Relaxed surfaces of Ti5TaC3 (C2/m)

Miller indices refer to the conventional cell with roughly a = 9.5 Å, b = 7.1 Å, c = 7.8 Å, beta = 115.1°. A slab's termination, or an adsorbate's site, needn't be the most stable one. Unless it was free, the lattice is the bulk crystal's, which may come from another functional.

A (010) slab with OH added as an adsorbate (C18HOTa6Ti30), relaxed in RPBE with the first 36 atoms held:
56
Lattice="7.8743 0 0 -3.8065 8.6844 0 0 0 24.9634" pbc="T T F"
Ti 3.338 1.418 6.34
Ti 2.034 4.342 6.314
Ti 0.73 7.266 6.34
C 0 0 7.526
Ti 0.703 2.018 7.639
C -1.243 2.902 7.583
C 2.676 2.905 7.61
C 1.391 5.779 7.61
C 5.311 5.782 7.583
Ti 3.365 6.666 7.639
C 3.937 0 7.714
Ta 5.932 0.874 7.693
Ti 4.678 3.761 7.703
Ti -0.61 4.924 7.703
Ta -1.864 7.81 7.693
Ti 3.285 1.473 9.116
Ti 2.034 4.342 9.098
Ti 0.783 7.211 9.116
Ti 0 0 9.78
Ti -1.253 2.873 9.785
Ti 5.321 5.811 9.785
Ti 5.277 0.59 11.232
C -0.622 1.434 11.232
C 3.285 1.425 11.232
Ti 1.309 2.313 11.232
Ta 4 3.488 11.232
C -1.903 4.342 11.232
C 2.034 4.342 11.232
Ta 0.067 5.197 11.232
Ti 2.759 6.371 11.232
C 0.783 7.26 11.232
C 4.69 7.25 11.232
Ti -1.209 8.095 11.232
Ti 0 0 12.683
Ti -1.253 2.873 12.678
Ti 5.321 5.811 12.678
Ti 3.297 1.445 13.351
Ti 2.024 4.366 13.373
Ti 0.781 7.212 13.354
Ti 0.688 2.013 14.741
Ti 4.684 3.767 14.686
C 3.93 0.01 14.796
Ta 5.929 0.877 14.769
C 2.674 2.896 14.79
Ti -0.609 4.921 14.752
Ti 3.364 6.66 14.817
Ta -1.87 7.811 14.771
C -1.248 2.904 14.88
C 1.394 5.77 14.915
C 5.312 5.783 14.876
C 4.061 8.68 14.934
Ti 0.723 7.272 16.131
Ti 3.286 1.519 16.186
Ti 2.087 4.223 16.2
O 2.711 2.877 17.638
H 2.757 2.875 18.604

A (010) slab with OH added as an adsorbate (C18HOTa6Ti30), relaxed in RPBE with the first 36 atoms held:
56
Lattice="7.8743 0 0 -3.8065 8.6844 0 0 0 24.9634" pbc="T T F"
Ti 3.338 1.418 6.34
Ti 2.034 4.342 6.314
Ti 0.73 7.266 6.34
C 0 0 7.526
Ti 0.703 2.018 7.639
C -1.243 2.902 7.583
C 2.676 2.905 7.61
C 1.391 5.779 7.61
C 5.311 5.782 7.583
Ti 3.365 6.666 7.639
C 3.937 0 7.714
Ta 5.932 0.874 7.693
Ti 4.678 3.761 7.703
Ti -0.61 4.924 7.703
Ta -1.864 7.81 7.693
Ti 3.285 1.473 9.116
Ti 2.034 4.342 9.098
Ti 0.783 7.211 9.116
Ti 0 0 9.78
Ti -1.253 2.873 9.785
Ti 5.321 5.811 9.785
Ti 5.277 0.59 11.232
C -0.622 1.434 11.232
C 3.285 1.425 11.232
Ti 1.309 2.313 11.232
Ta 4 3.488 11.232
C -1.903 4.342 11.232
C 2.034 4.342 11.232
Ta 0.067 5.197 11.232
Ti 2.759 6.371 11.232
C 0.783 7.26 11.232
C 4.69 7.25 11.232
Ti -1.209 8.095 11.232
Ti 0 0 12.683
Ti -1.253 2.873 12.678
Ti 5.321 5.811 12.678
Ti 3.287 1.471 13.344
Ti 0.781 7.213 13.344
Ti 2.034 4.342 13.379
C 3.937 0 14.738
Ti 4.682 3.76 14.716
Ti -0.615 4.925 14.716
Ta 5.934 0.879 14.771
Ti 0.703 2.015 14.778
Ti 3.364 6.669 14.778
Ta -1.866 7.806 14.771
C 0 0 14.935
C -1.237 2.907 14.879
C 2.682 2.893 14.892
C 1.386 5.792 14.892
C 5.305 5.778 14.879
Ti 3.351 1.389 16.128
Ti 0.716 7.296 16.128
Ti 2.034 4.342 16.233
O 2.034 4.342 18.088
H 2.034 4.342 19.051

A (13-1) slab with Ta3Ti15 beyond the crystal's formula (C27Ta12Ti60), relaxed in r2SCAN:
99
Lattice="9.4086 0 0 0.0005 11.2944 0 0 0 27.0619" pbc="T T F"
Ti 7.901 1.627 7.709
Ti 4.675 1.685 7.82
Ti 3.136 7.385 7.801
Ti 6.287 7.481 7.79
Ti 9.4 7.467 7.787
Ta 1.547 1.668 7.892
Ti 0.009 3.966 8.193
Ti 3.107 4.008 8.173
Ti 6.313 3.959 8.166
Ti 1.482 9.962 8.364
Ti 4.791 9.969 8.437
Ta 7.844 9.967 8.394
C 4.696 7.947 8.983
C 1.577 7.954 8.974
C 7.845 7.961 9.045
Ti 4.71 5.943 9.746
Ti 1.564 5.947 9.797
Ta 7.844 5.938 9.784
Ti 0 0.608 9.908
Ti 3.092 0.618 9.89
Ti 6.312 0.624 9.881
C 0.016 4.495 10.191
C 3.122 4.548 10.164
C 6.273 4.526 10.157
Ti 3.132 8.482 10.342
Ti 0.028 8.476 10.37
Ti 6.254 8.461 10.381
Ti 1.57 3.129 10.545
Ta 4.705 3.132 10.513
Ti 7.835 3.116 10.526
C 1.554 1.132 11.328
C 4.706 1.148 11.303
C 7.85 1.146 11.289
Ti 1.578 10.442 11.999
Ta 4.702 10.426 11.985
Ti 7.837 10.433 12.018
Ti 3.159 5.121 12.198
Ti 6.276 5.127 12.198
Ti 9.382 5.119 12.203
C 3.136 9.037 12.393
C 6.289 9.018 12.417
C 9.395 9.063 12.397
Ti 3.114 1.619 12.62
Ti 6.301 1.618 12.615
Ti 9.4 1.608 12.622
Ta 1.578 7.64 12.787
Ti 4.691 7.623 12.789
Ti 7.845 7.631 12.786
C 1.568 5.628 13.531
C 4.719 5.631 13.521
C 7.827 5.625 13.541
Ta 1.558 3.616 14.275
Ti 4.7 3.625 14.276
Ti 7.855 3.633 14.273
Ti 0.022 9.637 14.442
Ti 3.145 9.648 14.44
Ti 6.244 9.638 14.447
C 6.256 2.238 14.645
C 0.001 2.219 14.669
C 3.15 2.193 14.665
Ti 3.163 6.137 14.859
Ti 6.269 6.129 14.864
Ti 9.386 6.135 14.864
Ti 4.708 0.823 15.044
Ti 1.558 0.814 15.063
Ta 7.843 0.83 15.077
C 1.583 10.124 15.734
C 4.695 10.11 15.773
C 7.84 10.108 15.759
Ti 1.566 8.127 16.517
Ti 4.71 8.14 16.536
Ta 7.84 8.124 16.549
Ti 0.005 2.774 16.72
Ti 3.108 2.78 16.692
Ti 6.291 2.795 16.681
C 0.015 6.708 16.898
C 6.272 6.73 16.905
C 3.121 6.761 16.871
Ti 0.045 10.638 17.172
Ti 3.136 10.648 17.154
Ti 6.234 10.632 17.181
Ti 1.572 5.309 17.265
Ta 4.701 5.318 17.278
Ti 7.835 5.313 17.316
C 4.7 3.295 18.017
C 1.559 3.302 18.088
C 7.849 3.309 18.079
Ti 7.754 1.287 18.625
Ti 1.654 1.294 18.698
Ta 4.701 1.289 18.668
Ti 0.03 7.248 18.889
Ti 3.127 7.29 18.869
Ti 6.232 7.297 18.896
Ta 1.59 9.588 19.17
Ti 7.87 9.571 19.242
Ti 3.145 3.789 19.275
Ti 6.258 3.775 19.272
Ti 0.001 3.871 19.261
Ti 4.644 9.629 19.353

A (13-1) slab with TaTi15 beyond the crystal's formula (C27Ta10Ti60), relaxed in r2SCAN:
97
Lattice="9.4086 0 0 0.0005 11.2944 0 0 0 27.0619" pbc="T T F"
Ti 7.777 1.597 7.795
Ti 3.122 7.437 7.794
Ti 6.273 7.453 7.812
Ti 9.407 7.487 7.785
Ti 4.832 1.696 7.901
Ti 6.287 3.989 8.159
Ti 3.233 4.208 8.193
Ti 9.291 4.154 8.227
Ti 1.44 9.93 8.288
Ti 4.8 9.973 8.415
Ta 7.832 9.964 8.4
C 1.57 7.972 9
C 4.682 7.964 8.996
C 7.846 7.962 9.045
Ti 1.562 5.944 9.767
Ti 4.731 5.975 9.774
Ta 7.825 5.951 9.798
Ti 3.182 0.584 9.912
Ti 6.313 0.552 9.936
Ti 9.337 0.568 9.915
C 0.004 4.503 10.201
C 6.271 4.521 10.18
C 3.138 4.582 10.168
Ti 3.126 8.534 10.343
Ti 0.016 8.509 10.377
Ti 6.252 8.463 10.389
Ti 1.585 3.146 10.509
Ta 4.695 3.129 10.5
Ti 7.836 3.106 10.51
C 1.556 1.137 11.186
C 4.709 1.136 11.308
C 7.854 1.128 11.298
Ta 4.699 10.424 12.021
Ti 1.578 10.46 11.99
Ti 7.837 10.426 12.052
Ti 3.146 5.114 12.196
Ti 6.278 5.114 12.208
Ti 9.397 5.111 12.201
C 3.133 9.04 12.412
C 6.284 9.003 12.429
C 9.396 9.066 12.417
Ti 0.015 1.624 12.597
Ti 3.095 1.634 12.6
Ti 6.296 1.633 12.605
Ta 1.576 7.648 12.791
Ti 4.686 7.621 12.794
Ti 7.845 7.627 12.794
C 1.568 5.628 13.531
C 4.711 5.631 13.521
C 7.834 5.625 13.541
Ta 1.561 3.608 14.271
Ti 4.7 3.629 14.268
Ti 7.86 3.635 14.268
Ti 0.042 9.622 14.462
Ti 3.122 9.632 14.465
Ti 6.249 9.623 14.457
C 3.149 2.19 14.645
C 6.261 2.253 14.633
C 0.004 2.216 14.65
Ti 3.148 6.145 14.861
Ti 6.268 6.142 14.854
Ti 9.399 6.142 14.866
Ti 4.709 0.83 15.01
Ta 7.847 0.832 15.04
Ti 1.559 0.796 15.072
C 4.691 10.128 15.764
C 7.836 10.12 15.754
C 1.581 10.119 15.876
Ti 1.551 8.11 16.553
Ta 7.851 8.127 16.562
Ti 4.709 8.15 16.552
Ti 0.011 2.721 16.719
Ti 3.121 2.747 16.685
Ti 6.293 2.792 16.673
C 6.275 6.735 16.882
C 9.407 6.674 16.894
C 3.133 6.753 16.861
Ti 3.209 10.688 17.146
Ti 6.232 10.704 17.126
Ti 9.363 10.672 17.15
Ti 1.575 5.312 17.295
Ta 4.72 5.305 17.264
Ti 7.815 5.281 17.288
C 4.699 3.294 18.017
C 1.567 3.284 18.062
C 7.863 3.292 18.066
Ti 7.745 1.283 18.646
Ta 4.713 1.291 18.662
Ti 1.696 1.325 18.774
Ti 3.254 7.102 18.835
Ti 9.312 7.048 18.869
Ti 6.258 7.267 18.903
Ti 7.713 9.56 19.161
Ti 0.015 3.819 19.268
Ti 3.138 3.769 19.277
Ti 6.272 3.803 19.25
Ti 4.769 9.659 19.267

A (13-1) slab with CTa4Ti20 beyond the crystal's formula (C25Ta12Ti60), relaxed in r2SCAN:
97
Lattice="9.4086 0 0 0.0005 11.2944 0 0 0 27.0619" pbc="T T F"
Ti 4.684 1.687 7.762
Ti 7.926 1.674 7.801
Ti 6.294 7.472 7.788
Ti 9.4 7.453 7.788
Ta 1.506 1.679 7.881
Ti 3.135 7.224 7.856
Ti 0.121 4.046 8.207
Ti 6.165 4.012 8.194
Ti 3.143 3.909 8.34
Ti 1.455 9.991 8.375
Ta 7.847 9.971 8.388
Ti 4.812 10.003 8.464
C 1.58 7.978 8.949
C 4.697 7.969 8.951
C 7.847 7.969 9.032
Ta 7.849 5.942 9.785
Ti 1.536 6.002 9.82
Ti 4.751 5.984 9.774
Ti 6.317 0.646 9.888
Ti 9.402 0.596 9.934
Ti 3.074 0.668 9.878
C 0.016 4.51 10.201
C 6.295 4.535 10.182
Ti 3.133 8.471 10.327
Ti 0.026 8.492 10.364
Ti 6.26 8.479 10.372
Ti 7.843 3.127 10.517
Ti 1.541 3.096 10.57
Ta 4.71 3.132 10.553
C 1.547 1.126 11.341
C 4.704 1.147 11.294
C 7.849 1.149 11.312
Ti 1.58 10.439 11.999
Ta 4.702 10.426 11.971
Ti 7.836 10.438 12.033
Ti 3.165 5.092 12.176
Ti 6.271 5.122 12.203
Ti 9.4 5.111 12.208
C 3.139 9.032 12.379
C 6.284 9.02 12.412
C 9.4 9.058 12.401
Ti 3.117 1.644 12.61
Ti 6.291 1.63 12.616
Ti 9.396 1.619 12.632
Ta 1.581 7.63 12.76
Ti 4.69 7.616 12.775
Ti 7.846 7.627 12.759
C 1.568 5.628 13.531
C 4.701 5.625 13.516
C 7.844 5.631 13.546
Ta 1.555 3.626 14.302
Ti 4.7 3.629 14.303
Ti 7.856 3.64 14.287
Ti 3.149 9.637 14.43
Ti 6.254 9.626 14.446
Ti 0.02 9.612 14.452
C 6.261 2.236 14.65
C 3.145 2.198 14.661
C 9.406 2.224 14.683
Ti 3.146 6.145 14.854
Ti 6.274 6.134 14.859
Ti 9.38 6.164 14.886
Ti 4.709 0.818 15.029
Ti 1.557 0.817 15.063
Ta 7.843 0.83 15.091
C 1.59 10.13 15.721
C 4.697 10.106 15.75
C 7.841 10.109 15.768
Ti 4.703 8.129 16.545
Ta 7.836 8.124 16.509
Ti 1.596 8.159 16.492
Ti 0.004 2.785 16.735
Ti 3.111 2.764 16.698
Ti 6.285 2.777 16.69
C 3.12 6.746 16.861
C 6.25 6.721 16.88
Ti 3.143 10.66 17.128
Ti 1.6 5.254 17.242
Ti 0.063 10.588 17.184
Ti 6.228 10.61 17.174
Ta 4.696 5.314 17.277
Ti 7.795 5.272 17.288
C 4.698 3.287 18.03
C 1.557 3.278 18.113
C 7.848 3.287 18.111
Ti 7.733 1.253 18.598
Ti 1.682 1.265 18.687
Ta 4.699 1.285 18.674
Ti 9.402 7.347 18.722
Ti 3.016 7.21 18.855
Ti 6.381 7.244 18.868
Ti 0.002 4.032 19.206
Ta 1.63 9.577 19.181
Ti 3.145 3.803 19.274
Ti 6.251 3.784 19.274
Ti 4.62 9.582 19.261
Ti 7.861 9.569 19.3

A (13-1) slab with C2Ta3Ti15 beyond the crystal's formula (C23Ta10Ti50), relaxed in r2SCAN:
83
Lattice="9.4086 0 0 0.0005 11.2944 0 0 0 24.8134" pbc="T T F"
Ti 7.923 1.609 7.703
C 9.394 0.166 7.769
Ta 1.51 1.658 7.838
Ti 4.656 1.73 7.846
Ti 0.002 7.414 7.819
Ti 3.136 7.393 7.802
Ti 6.278 7.464 7.789
Ti 6.224 4.073 8.149
Ti 0.076 4.028 8.184
Ti 3.139 4.083 8.158
Ti 1.456 9.999 8.286
Ta 7.894 9.998 8.334
Ti 4.795 9.97 8.386
C 1.585 7.966 8.971
C 4.696 7.968 8.984
C 7.84 7.966 9.026
Ta 7.852 5.943 9.786
Ti 1.564 5.959 9.813
Ti 4.705 5.963 9.757
Ti 3.091 0.58 9.909
Ti 6.305 0.581 9.905
Ti 0.007 0.567 9.97
C 0.014 4.492 10.195
C 6.272 4.535 10.151
C 3.124 4.559 10.17
Ti 3.131 8.516 10.333
Ti 7.827 3.095 10.44
Ti 0.027 8.498 10.355
Ti 6.26 8.493 10.362
Ti 1.581 3.117 10.502
Ta 4.703 3.124 10.49
C 1.556 1.125 11.34
C 4.705 1.134 11.302
C 7.849 1.143 11.291
Ta 4.699 10.424 12.046
Ti 1.581 10.442 12.067
Ti 7.836 10.439 12.075
Ti 3.154 5.09 12.213
Ti 6.284 5.09 12.197
Ti 9.38 5.076 12.227
C 3.137 9.02 12.407
C 6.289 8.999 12.417
C 9.392 9.041 12.396
Ti 3.118 1.656 12.6
Ti 6.302 1.67 12.587
Ti 9.398 1.656 12.616
Ti 4.692 7.599 12.746
Ti 7.846 7.601 12.738
Ta 1.574 7.616 12.768
C 1.568 5.612 13.511
C 4.716 5.62 13.473
C 7.832 5.603 13.523
Ta 1.57 3.622 14.324
Ti 4.691 3.629 14.312
Ti 7.854 3.651 14.373
Ti 0.014 9.547 14.451
Ti 3.143 9.524 14.48
Ti 6.246 9.542 14.458
C 3.149 2.187 14.643
C 6.259 2.254 14.619
C 0 2.21 14.662
Ti 6.266 6.179 14.843
Ti 3.182 6.166 14.905
Ti 9.376 6.165 14.908
Ti 4.709 0.787 15.001
Ta 7.83 0.803 15.028
Ti 1.567 0.782 15.056
C 1.577 10.073 15.83
C 4.688 10.074 15.843
C 7.842 10.074 15.787
Ti 1.478 8.071 16.428
Ti 4.817 8.041 16.527
Ta 7.788 8.042 16.479
Ti 6.197 2.718 16.63
Ti 0.048 2.672 16.664
Ti 3.133 2.663 16.656
Ti 1.617 5.016 16.967
Ta 4.763 5.088 16.975
C 6.287 6.58 17.044
Ti 3.137 10.647 17.012
Ti 6.272 10.627 16.995
Ti 9.404 10.577 17.025
Ti 7.758 5.136 17.11

A (13-1) slab with TaTi11 beyond the crystal's formula (C27Ta10Ti56), relaxed in r2SCAN:
93
Lattice="9.4086 0 0 0.0005 11.2944 0 0 0 27.9354" pbc="T T F"
Ti 6.248 10.534 7.791
Ti 0.025 10.577 7.759
Ti 3.134 10.61 7.768
Ta 1.58 1.497 9.221
Ti 7.854 1.503 9.197
Ti 4.682 1.509 9.268
Ti 0.029 7.517 9.275
Ti 3.14 7.542 9.263
Ti 6.24 7.538 9.269
C 0.01 0.147 9.533
C 6.259 0.178 9.517
C 3.141 0.118 9.563
Ti 3.093 4.065 9.64
Ti 6.279 4.08 9.645
Ti 0.029 4.046 9.673
Ti 1.575 9.967 9.949
Ta 7.844 9.974 9.921
Ti 4.692 9.988 9.975
C 1.582 7.922 10.526
C 4.691 7.93 10.533
C 7.84 7.922 10.524
Ti 4.706 5.916 11.222
Ta 7.843 5.898 11.237
Ti 1.562 5.909 11.273
Ti 0.004 0.642 11.574
Ti 3.109 0.627 11.586
Ti 6.297 0.633 11.564
C 0.01 4.474 11.695
C 3.124 4.528 11.656
C 6.269 4.509 11.659
Ti 0.016 8.427 11.929
Ti 3.133 8.421 11.926
Ti 6.259 8.419 11.936
Ti 1.573 3.095 12
Ta 4.706 3.104 12.001
Ti 7.827 3.088 12.012
C 1.553 1.147 12.936
C 4.705 1.157 12.926
C 7.854 1.152 12.911
Ti 1.579 10.43 13.591
Ta 4.702 10.413 13.589
Ti 7.836 10.419 13.596
Ti 3.158 5.072 13.707
Ti 6.277 5.082 13.707
Ti 9.384 5.073 13.721
C 3.137 9.02 13.968
C 6.286 8.994 13.979
C 9.396 9.047 13.957
Ti 3.115 1.674 14.229
Ti 6.298 1.673 14.215
Ti 9.405 1.664 14.229
Ta 1.571 7.627 14.347
Ti 4.694 7.61 14.345
Ti 7.846 7.622 14.34
C 1.568 5.589 15.01
C 4.72 5.599 14.999
C 7.827 5.594 15.024
Ta 1.567 3.641 15.935
Ti 4.7 3.651 15.935
Ti 7.854 3.658 15.924
Ti 0.014 9.621 15.999
Ti 3.14 9.619 16.009
Ti 6.257 9.614 16.007
C 6.263 2.272 16.241
C 0.004 2.237 16.277
C 3.149 2.218 16.28
Ti 3.164 6.119 16.349
Ti 6.269 6.103 16.361
Ti 9.384 6.113 16.372
Ti 1.567 0.83 16.713
Ti 4.711 0.837 16.662
Ta 7.838 0.848 16.698
C 1.582 10.11 17.403
C 4.691 10.118 17.409
C 7.842 10.118 17.412
Ti 1.581 8.052 17.96
Ti 4.698 8.073 17.987
Ta 7.837 8.066 18.014
Ti 3.179 2.681 18.296
Ti 6.243 2.7 18.262
Ti 9.402 2.666 18.291
C 0.014 6.568 18.419
C 3.132 6.628 18.372
C 6.262 6.599 18.402
Ti 1.591 5.237 18.667
Ta 4.692 5.249 18.714
Ti 7.828 5.243 18.739
Ti 0.033 10.502 18.666
Ti 3.133 10.498 18.673
Ti 6.244 10.523 18.661
Ti 0.025 7.506 20.145
Ti 3.139 7.43 20.167
Ti 6.248 7.463 20.177

A (13-1) slab with CTa2Ti10 beyond the crystal's formula (C25Ta10Ti50), relaxed in r2SCAN:
85
Lattice="9.4086 0 0 0.0005 11.2944 0 0 0 24.8134" pbc="T T F"
Ti 7.849 1.536 7.66
C 6.293 0.179 7.809
C 9.397 0.176 7.784
Ti 4.762 1.633 7.791
Ti 0.01 7.391 7.812
Ti 3.137 7.389 7.801
Ti 6.271 7.416 7.805
Ta 1.515 1.661 7.865
Ti 3.13 4.086 8.148
Ti 6.202 4.13 8.149
Ti 0.114 4.078 8.178
Ti 1.47 10.006 8.288
Ti 4.801 10.029 8.327
Ta 7.854 10.043 8.308
C 1.577 7.977 8.963
C 4.7 7.981 8.965
C 7.842 7.973 8.998
Ta 7.848 5.941 9.771
Ti 1.571 5.962 9.809
Ti 4.701 5.966 9.758
Ti 3.088 0.578 9.922
Ti 0.007 0.573 9.979
Ti 6.301 0.574 9.969
C 0.016 4.497 10.187
C 6.271 4.532 10.151
C 3.125 4.559 10.168
Ti 0.018 8.505 10.347
Ti 3.136 8.535 10.32
Ti 7.831 3.088 10.408
Ti 6.262 8.498 10.356
Ti 1.581 3.114 10.494
Ta 4.702 3.116 10.464
C 4.699 1.137 11.314
C 7.856 1.152 11.303
C 1.554 1.124 11.35
Ti 1.581 10.44 12.075
Ta 4.697 10.426 12.057
Ti 7.838 10.442 12.08
Ti 3.155 5.075 12.212
Ti 6.286 5.07 12.196
Ti 9.376 5.057 12.213
C 3.137 9.02 12.407
C 6.289 8.998 12.418
C 9.393 9.042 12.395
Ti 3.118 1.671 12.601
Ti 6.305 1.688 12.6
Ti 9.395 1.676 12.617
Ti 4.692 7.6 12.739
Ti 7.844 7.599 12.733
Ta 1.576 7.615 12.756
C 1.574 5.608 13.499
C 4.718 5.621 13.463
C 7.826 5.594 13.51
Ta 1.571 3.63 14.349
Ti 4.692 3.632 14.32
Ti 7.851 3.658 14.406
Ti 0.011 9.542 14.458
Ti 3.137 9.505 14.493
Ti 6.255 9.535 14.467
C 3.148 2.187 14.645
C 6.256 2.249 14.626
C 0.002 2.214 14.662
Ti 6.266 6.173 14.834
Ti 9.38 6.172 14.844
Ti 3.184 6.168 14.891
Ti 4.701 0.784 15.004
Ta 7.833 0.805 15.042
Ti 1.572 0.78 15.056
C 1.573 10.059 15.849
C 4.696 10.064 15.85
C 7.839 10.067 15.815
Ti 1.472 8.012 16.487
Ti 4.803 8.034 16.525
Ta 7.827 7.997 16.505
Ti 6.159 2.668 16.635
Ti 0.071 2.616 16.664
Ti 3.143 2.66 16.665
Ta 4.758 5.085 16.949
Ti 1.511 5.113 17.022
C 6.284 6.57 17.03
C 9.388 6.566 17.004
Ti 0.002 10.624 17.009
Ti 6.264 10.65 17.002
Ti 3.136 10.651 17.012
Ti 7.833 5.21 17.154

A (13-1) slab with TaTi5 beyond the crystal's formula (C27Ta10Ti50), relaxed in r2SCAN:
87
Lattice="9.4086 0 0 0.0005 11.2944 0 0 0 24.8134" pbc="T T F"
Ti 4.707 1.522 7.747
Ti 7.844 1.541 7.691
C 0 0.164 7.78
C 3.125 0.154 7.838
C 6.283 0.168 7.814
Ta 1.564 1.556 7.763
Ti 3.135 7.327 7.811
Ti 0.003 7.381 7.812
Ti 6.277 7.405 7.803
Ti 3.095 4.136 8.146
Ti 6.266 4.173 8.143
Ti 0.045 4.138 8.172
Ti 1.538 10.039 8.267
Ti 4.72 10.074 8.301
Ta 7.852 10.052 8.307
C 1.584 7.982 8.939
C 4.692 7.991 8.933
C 7.842 7.985 8.994
Ti 4.698 5.963 9.744
Ti 1.57 5.958 9.803
Ta 7.846 5.951 9.778
Ti 0.006 0.576 9.979
Ti 3.101 0.571 9.989
Ti 6.302 0.572 9.976
C 0.011 4.495 10.192
C 3.125 4.543 10.161
C 6.268 4.535 10.153
Ti 0.027 8.516 10.342
Ti 3.136 8.507 10.332
Ti 6.248 8.506 10.35
Ti 1.575 3.098 10.431
Ta 4.706 3.105 10.42
Ti 7.828 3.092 10.413
C 4.705 1.144 11.324
C 7.856 1.149 11.307
C 1.552 1.134 11.353
Ti 1.579 10.444 12.081
Ta 4.7 10.427 12.069
Ti 7.837 10.437 12.079
Ti 3.155 5.047 12.2
Ti 9.38 5.043 12.214
Ti 6.283 5.055 12.198
C 3.137 9.02 12.407
C 6.288 8.995 12.418
C 9.394 9.045 12.395
Ti 3.118 1.699 12.614
Ti 6.301 1.703 12.599
Ti 9.398 1.691 12.615
Ta 1.574 7.614 12.745
Ti 4.694 7.596 12.733
Ti 7.844 7.603 12.734
C 1.568 5.602 13.49
C 4.721 5.612 13.46
C 7.825 5.597 13.506
Ta 1.567 3.641 14.393
Ti 4.698 3.648 14.383
Ti 7.853 3.654 14.401
Ti 0.025 9.534 14.464
Ti 3.137 9.533 14.482
Ti 6.246 9.524 14.471
C 6.262 2.25 14.621
C 0.004 2.211 14.661
C 3.148 2.203 14.652
Ti 3.172 6.175 14.824
Ti 6.267 6.17 14.834
Ti 9.379 6.174 14.838
Ti 4.703 0.788 15.011
Ta 7.835 0.795 15.035
Ti 1.575 0.783 15.069
C 7.84 10.055 15.82
C 1.582 10.05 15.881
C 4.689 10.058 15.875
Ti 1.553 7.967 16.512
Ti 4.735 8.001 16.546
Ta 7.83 7.988 16.506
Ti 6.228 2.608 16.641
Ti 0.007 2.573 16.67
Ti 3.178 2.609 16.667
Ta 4.709 5.19 17.05
C 3.147 6.592 16.976
C 6.273 6.582 17.033
C 9.399 6.577 16.999
Ti 9.405 10.635 17.01
Ti 3.138 10.713 17.002
Ti 6.27 10.659 17.001
Ti 1.566 5.224 17.066
Ti 7.837 5.205 17.122

A (13-1) slab with CTa2Ti20 beyond the crystal's formula (C25Ta10Ti60), relaxed in r2SCAN:
95
Lattice="9.4086 0 0 0.0005 11.2944 0 0 0 27.0619" pbc="T T F"
Ti 7.758 1.602 7.834
Ti 3.128 7.319 7.847
Ti 0.006 7.462 7.791
Ti 6.278 7.451 7.81
Ti 4.846 1.709 7.885
Ti 6.224 4.049 8.19
Ti 9.376 4.173 8.265
Ti 1.424 9.932 8.289
Ti 3.249 4.188 8.38
Ti 4.82 9.988 8.412
Ta 7.832 9.962 8.389
C 1.573 7.985 8.999
C 4.693 7.986 8.99
C 7.847 7.966 9.035
Ti 1.533 5.986 9.804
Ti 4.784 6.024 9.816
Ta 7.838 5.96 9.811
Ti 3.19 0.617 9.908
Ti 6.307 0.563 9.942
Ti 9.325 0.572 9.922
C 0.001 4.51 10.223
C 6.298 4.531 10.204
Ti 3.131 8.523 10.34
Ti 0.012 8.515 10.375
Ti 6.262 8.488 10.385
Ti 1.556 3.113 10.546
Ti 7.837 3.113 10.501
Ta 4.686 3.15 10.509
C 1.545 1.128 11.192
C 7.845 1.128 11.31
C 4.705 1.151 11.307
Ta 4.698 10.432 12.02
Ti 1.577 10.459 11.99
Ti 7.837 10.43 12.067
Ti 0.004 5.102 12.212
Ti 3.157 5.087 12.163
Ti 6.276 5.108 12.216
C 3.137 9.039 12.406
C 6.282 9.01 12.429
C 9.399 9.059 12.421
Ti 0.006 1.63 12.602
Ti 3.09 1.656 12.59
Ti 6.287 1.65 12.6
Ta 1.579 7.641 12.767
Ti 4.688 7.615 12.777
Ti 7.844 7.62 12.763
C 1.568 5.628 13.531
C 4.694 5.625 13.513
C 7.851 5.631 13.549
Ta 1.557 3.615 14.295
Ti 4.702 3.636 14.298
Ti 7.857 3.641 14.285
Ti 0.047 9.6 14.472
Ti 3.13 9.626 14.46
Ti 6.259 9.605 14.462
C 3.146 2.197 14.64
C 6.264 2.246 14.633
C 0 2.217 14.656
Ti 6.269 6.148 14.846
Ti 3.133 6.154 14.85
Ti 9.388 6.169 14.899
Ti 4.708 0.826 14.995
Ta 7.848 0.824 15.042
Ti 1.559 0.797 15.071
C 4.701 10.128 15.752
C 7.84 10.105 15.755
C 1.591 10.128 15.869
Ti 1.581 8.143 16.516
Ti 4.708 8.143 16.561
Ta 7.859 8.106 16.552
Ti 0.006 2.733 16.722
Ti 3.125 2.741 16.687
Ti 6.283 2.768 16.677
C 3.135 6.746 16.839
C 6.248 6.725 16.858
Ti 3.22 10.684 17.14
Ti 6.239 10.692 17.12
Ti 7.761 5.232 17.246
Ti 9.355 10.639 17.154
Ti 1.604 5.27 17.258
Ta 4.707 5.296 17.251
C 4.698 3.29 18.027
C 1.564 3.271 18.063
C 7.853 3.27 18.072
Ta 4.713 1.294 18.673
Ti 7.726 1.268 18.65
Ti 9.296 7.068 18.682
Ti 1.713 1.324 18.773
Ti 3.17 7.083 18.797
Ti 6.322 7.207 18.872
Ti 0.008 3.937 19.215
Ti 7.699 9.547 19.177
Ti 4.788 9.654 19.228
Ti 3.131 3.794 19.271
Ti 6.267 3.805 19.252
